Relaxed structures: P-6m2 NbN(10-11) on Pbam Ru5Si3(110)

4 cells of NbN(10-11) on 1 of Ru5Si3(110), with [11-2-3] along [001]; the film is strained by +0.8% and −2.5% in the plane and +0.5% along its normal. The learned potential PET-MAD placed the film on the substrate, for up to three pairs of terminations. DFT then relaxed up to 6 Å on each side of the interface, with the rest of the substrate held and the rest of the film rigid, and the same atoms of each slab alone.

The interface (28 N, 28 Nb, 30 Ru and 18 Si atoms), relaxed in r2SCAN+rVV10:
104
Lattice="4.0162 0 0 0 11.0867 0 0 0 40.32" pbc="T T F"
Ru 2.009 10.959 7.013
Si 2.006 2.305 7.252
Ru 0.003 9.299 7.748
Ru 2.007 7.506 7.915
Si 4.015 6.077 7.976
Si 0.002 0.585 8.168
Ru 4.015 2.962 8.349
Ru 2.006 4.735 8.29
Si 2.009 9.637 9.129
Ru 2.009 1.158 9.441
Ru 4.015 7.691 9.782
Ru 4.013 4.919 10.291
Si 2.006 6.404 10.283
Ru 4.015 10.44 10.321
Si 2.006 3.471 10.375
Ru 4.015 2.146 10.865
Ru 2.007 8.677 11.353
Si 2.008 0.127 11.655
Ru 0 6.901 12.292
Ru 2.008 5.054 12.353
Si 0 3.703 12.612
Si 0 9.246 12.612
Ru 0 0.505 12.932
Ru 2.008 2.352 12.871
Si 2.008 7.157 13.689
Ru 2.008 9.78 13.88
Ru 0 5.271 14.386
Si 2.014 0.989 14.869
Ru 0.009 2.501 14.941
Si 2.013 3.958 14.904
Ru 0.005 8.021 14.897
Ru 0.004 10.773 15.402
Ru 2.011 6.222 15.91
Si 2.018 8.764 16.12
Ru 2.035 2.67 17.012
Ru 0.005 4.484 17.018
Si 0.026 1.327 17.16
Si 0 6.78 17.162
Ru 2.02 11.007 17.299
Ru 0.015 9.103 17.48
Ru 2.007 7.236 18.479
Si 2.004 4.58 18.569
Ru 0.13 2.829 19.14
Si 2.101 1.498 19.246
Si 2.006 9.534 19.163
Ru 4.016 0.026 19.329
Ru 3.999 5.583 19.638
Ru 3.989 8.256 19.915
Nb 1.339 4.241 21.442
Nb 2.242 7.099 21.485
Nb 0.245 1.554 21.591
Nb 3.258 9.934 21.685
N 3.328 5.144 21.821
N 0.253 7.921 21.998
N 2.299 2.312 22.057
N 1.274 10.668 22.143
Nb 3.251 3.564 23.48
Nb 0.217 6.311 23.468
Nb 2.221 0.802 23.568
Nb 1.219 9.095 23.555
N 1.243 4.357 23.791
N 2.229 7.101 23.815
N 0.218 1.594 23.881
N 3.232 9.894 23.91
Nb 1.182 2.801 25.44
Nb 2.185 5.553 25.417
Nb 3.188 8.31 25.448
Nb 0.174 0.018 25.471
N 0.173 6.35 25.746
N 2.181 0.822 25.791
N 3.189 3.594 25.755
N 1.177 9.118 25.783
Nb 3.148 2.014 27.365
Nb 0.136 4.786 27.365
Nb 1.14 7.558 27.365
Nb 2.144 10.329 27.365
N 0.13 0.044 27.686
N 1.134 2.815 27.686
N 2.138 5.587 27.686
N 3.143 8.359 27.686
Nb 1.099 1.242 29.281
Nb 2.103 4.014 29.281
Nb 3.107 6.785 29.281
Nb 0.095 9.557 29.281
N 3.098 2.044 29.597
N 0.086 4.816 29.597
N 1.09 7.588 29.597
N 2.094 10.359 29.597
Nb 3.057 0.471 31.215
Nb 0.045 3.243 31.215
Nb 1.049 6.015 31.215
Nb 2.053 8.786 31.215
N 1.053 1.268 31.515
N 2.057 4.04 31.515
N 3.061 6.812 31.515
N 0.049 9.584 31.515
Nb 2.056 2.438 33.104
Nb 3.06 5.21 33.104
Nb 0.048 7.982 33.104
Nb 1.052 10.754 33.104
N 2.932 0.534 33.351
N 3.936 3.306 33.351
N 0.924 6.078 33.351
N 1.928 8.849 33.351

The strained slab of P-6m2 NbN(10-11) alone (28 N and 28 Nb atoms), relaxed in r2SCAN+rVV10:
56
Lattice="4.0162 0 0 0 11.0867 0 0 0 25.6" pbc="T T F"
Nb 0.288 1.585 6.919
Nb 1.292 4.357 6.919
Nb 2.296 7.129 6.919
Nb 3.3 9.9 6.919
N 2.342 2.35 7.268
N 3.346 5.121 7.268
N 0.334 7.893 7.268
N 1.338 10.665 7.268
Nb 2.272 0.798 8.808
Nb 3.276 3.57 8.808
Nb 0.264 6.341 8.808
Nb 1.268 9.113 8.808
N 0.27 1.597 9.109
N 1.274 4.368 9.109
N 2.278 7.14 9.109
N 3.282 9.912 9.109
Nb 0.214 0.032 10.731
Nb 1.218 2.803 10.731
Nb 2.222 5.575 10.731
Nb 3.226 8.347 10.731
N 2.222 0.832 11.051
N 3.226 3.604 11.051
N 0.214 6.376 11.051
N 1.218 9.147 11.051
Nb 3.19 2.034 12.65
Nb 0.178 4.806 12.65
Nb 1.182 7.577 12.65
Nb 2.186 10.349 12.65
N 0.173 0.064 12.971
N 1.177 2.835 12.971
N 2.181 5.607 12.971
N 3.185 8.379 12.971
Nb 1.141 1.262 14.566
Nb 2.145 4.034 14.566
Nb 3.149 6.805 14.566
Nb 0.137 9.577 14.566
N 3.14 2.064 14.881
N 0.128 4.836 14.881
N 1.132 7.607 14.881
N 2.136 10.379 14.881
Nb 3.099 0.491 16.5
Nb 0.087 3.263 16.5
Nb 1.091 6.035 16.5
Nb 2.095 8.806 16.5
N 1.095 1.288 16.8
N 2.099 4.06 16.8
N 3.103 6.832 16.8
N 0.091 9.604 16.8
Nb 2.098 2.458 18.389
Nb 3.102 5.23 18.389
Nb 0.09 8.002 18.389
Nb 1.094 10.774 18.389
N 2.975 0.554 18.636
N 3.979 3.326 18.636
N 0.967 6.098 18.636
N 1.971 8.869 18.636

The interface (28 N, 28 Nb, 30 Ru and 18 Si atoms), relaxed in r2SCAN+rVV10:
104
Lattice="4.0162 0 0 0 11.0867 0 0 0 40.32" pbc="T T F"
Si 2.006 0.942 7.058
Ru 2.006 3.386 7.283
Ru 0.002 10.234 7.499
Si 2.01 8.884 8.069
Ru 4.012 1.769 8.216
Si 2.01 5.835 8.22
Ru 0.002 7.369 8.162
Ru 0.002 4.483 8.548
Ru 2.007 11.061 9.187
Si 2.008 2.6 9.449
Ru 0 9.359 10.03
Ru 2.008 7.559 10.121
Si 4.016 6.158 10.345
Si 0 0.607 10.425
Ru 2.008 4.856 10.631
Ru 4.015 2.979 10.697
Si 2.008 9.637 11.458
Ru 2.008 1.164 11.655
Ru 0 7.739 12.129
Si 2.008 3.44 12.631
Ru 0 4.937 12.661
Si 2.008 6.434 12.691
Ru 0 10.481 12.661
Ru 0 2.135 13.193
Ru 2.008 8.713 13.699
Si 2.008 0.249 13.89
Ru 0 6.901 14.647
Ru 2.008 5.054 14.708
Si 4.004 9.229 14.939
Si 0.002 3.741 14.966
Ru 2.013 2.368 15.207
Ru 0.004 0.499 15.267
Si 2.026 7.078 16.128
Ru 1.994 9.817 16.16
Ru 3.999 5.324 16.861
Si 2.002 0.962 17.188
Ru 0.013 2.433 17.18
Si 1.988 4.051 17.159
Ru 0.024 8.042 17.158
Ru 3.99 10.698 17.763
Si 2.081 9.058 18.387
Ru 1.965 6.661 18.827
Ru 1.962 2.722 19.195
Ru 3.885 4.237 19.234
Si 3.884 1.299 19.342
Ru 0.119 8.779 19.784
Ru 1.851 11.016 19.828
Si 3.954 6.378 19.991
Nb 1.724 5.12 21.456
Nb 0.649 2.466 21.566
Nb 2.532 8.023 21.594
Nb 3.706 10.773 21.638
N 3.724 6.041 21.905
N 1.698 0.444 21.983
N 0.575 8.78 21.983
N 2.69 3.223 22.065
Nb 2.629 1.688 23.523
Nb 3.643 4.454 23.493
Nb 0.59 7.201 23.504
Nb 1.614 9.986 23.54
N 1.63 5.244 23.81
N 2.594 8.005 23.828
N 0.618 2.479 23.86
N 3.636 10.786 23.863
Nb 0.573 0.907 25.447
Nb 1.576 3.682 25.438
Nb 2.572 6.439 25.43
Nb 3.579 9.212 25.444
N 2.577 1.706 25.764
N 3.582 4.478 25.752
N 0.559 7.242 25.754
N 1.569 10.015 25.768
Nb 2.538 0.131 27.358
Nb 3.542 2.903 27.358
Nb 0.529 5.674 27.358
Nb 1.534 8.446 27.358
N 0.524 0.932 27.679
N 1.528 3.704 27.679
N 2.532 6.475 27.679
N 3.536 9.247 27.679
Nb 1.493 2.13 29.273
Nb 2.497 4.902 29.273
Nb 3.501 7.674 29.273
Nb 0.489 10.445 29.273
N 2.488 0.161 29.589
N 3.492 2.933 29.589
N 0.48 5.704 29.589
N 1.484 8.476 29.589
Nb 3.451 1.36 31.208
Nb 0.439 4.131 31.208
Nb 1.443 6.903 31.208
Nb 2.447 9.675 31.208
N 1.447 2.157 31.508
N 2.451 4.929 31.508
N 3.455 7.7 31.508
N 0.443 10.472 31.508
Nb 1.446 0.555 33.097
Nb 2.45 3.327 33.097
Nb 3.454 6.099 33.097
Nb 0.442 8.87 33.097
N 3.326 1.423 33.344
N 0.314 4.194 33.344
N 1.318 6.966 33.344
N 2.322 9.738 33.344

The interface (28 N, 28 Nb, 30 Ru and 18 Si atoms), relaxed in r2SCAN+rVV10:
104
Lattice="4.0162 0 0 0 11.0867 0 0 0 40.32" pbc="T T F"
Ru 0.009 9.553 7.199
Ru 2.009 7.344 7.298
Si 0 6.018 7.383
Si 0.001 0.773 7.494
Ru 4.014 3.158 7.764
Ru 2.006 4.574 7.766
Si 2.014 9.456 8.506
Ru 2.01 0.919 8.553
Ru 0 7.723 9.155
Si 2.007 6.407 9.638
Ru 4.015 4.934 9.74
Si 2.009 3.324 9.793
Ru 0.002 10.402 9.79
Ru 0.001 2.098 10.165
Ru 2.008 8.63 10.757
Si 2.01 0.221 10.903
Ru 2.008 5.072 11.718
Ru 4.016 6.906 11.669
Si 0 3.682 11.984
Si 0.001 9.248 12.011
Ru 2.008 2.352 12.229
Ru 0 0.505 12.29
Si 2.008 7.157 13.047
Ru 2.008 9.78 13.238
Ru 0 5.271 13.744
Si 2.008 0.972 14.246
Ru 0 2.469 14.276
Si 2.008 3.966 14.306
Ru 0 8.012 14.276
Ru 4.01 10.753 14.83
Ru 2.006 6.262 15.3
Si 2 8.883 15.512
Ru 0.033 4.418 16.22
Ru 2.026 2.619 16.339
Si 3.998 6.832 16.51
Si 0.017 1.274 16.552
Ru 2.026 11.017 16.843
Ru 4.009 9.165 16.974
Si 2.086 4.796 17.466
Ru 1.984 7.375 17.805
Ru 0.016 2.758 18.398
Ru 0.119 5.621 18.706
Si 1.835 9.595 18.758
Ru 3.993 0.042 18.901
Si 2.008 1.445 18.892
Ru 2.027 3.782 19.716
Ru 3.688 8.382 19.67
Si 2.263 6.186 19.856
Nb 2.507 10.811 21.294
Nb 3.541 2.45 21.355
Nb 0.4 5.246 21.432
Nb 1.506 8.124 21.463
N 0.533 0.486 21.842
N 1.513 3.316 21.769
N 2.447 6.095 21.835
N 3.527 8.839 21.793
Nb 1.469 1.716 23.312
Nb 2.433 4.499 23.349
Nb 0.46 10.069 23.326
Nb 3.456 7.281 23.366
N 3.473 2.519 23.643
N 0.425 5.298 23.691
N 1.458 8.08 23.678
N 2.465 10.851 23.653
Nb 3.421 0.964 25.257
Nb 0.4 3.725 25.262
Nb 1.404 6.502 25.274
Nb 2.417 9.286 25.264
N 1.41 1.759 25.576
N 2.402 4.529 25.585
N 3.411 7.308 25.59
N 0.406 10.082 25.581
Nb 1.369 0.191 27.183
Nb 2.373 2.963 27.183
Nb 3.377 5.734 27.183
Nb 0.365 8.506 27.183
N 3.372 0.992 27.503
N 0.36 3.764 27.503
N 1.364 6.535 27.503
N 2.368 9.307 27.503
Nb 0.325 2.19 29.098
Nb 1.329 4.962 29.098
Nb 2.333 7.734 29.098
Nb 3.337 10.505 29.098
N 1.32 0.221 29.414
N 2.324 2.993 29.414
N 3.328 5.764 29.414
N 0.316 8.536 29.414
Nb 2.283 1.42 31.032
Nb 3.287 4.191 31.032
Nb 0.275 6.963 31.032
Nb 1.279 9.735 31.032
N 0.279 2.217 31.333
N 1.283 4.989 31.333
N 2.287 7.76 31.333
N 3.291 10.532 31.333
Nb 0.278 0.615 32.922
Nb 1.282 3.387 32.922
Nb 2.286 6.159 32.922
Nb 3.29 8.93 32.922
N 2.158 1.483 33.168
N 3.162 4.254 33.168
N 0.15 7.026 33.168
N 1.154 9.798 33.168
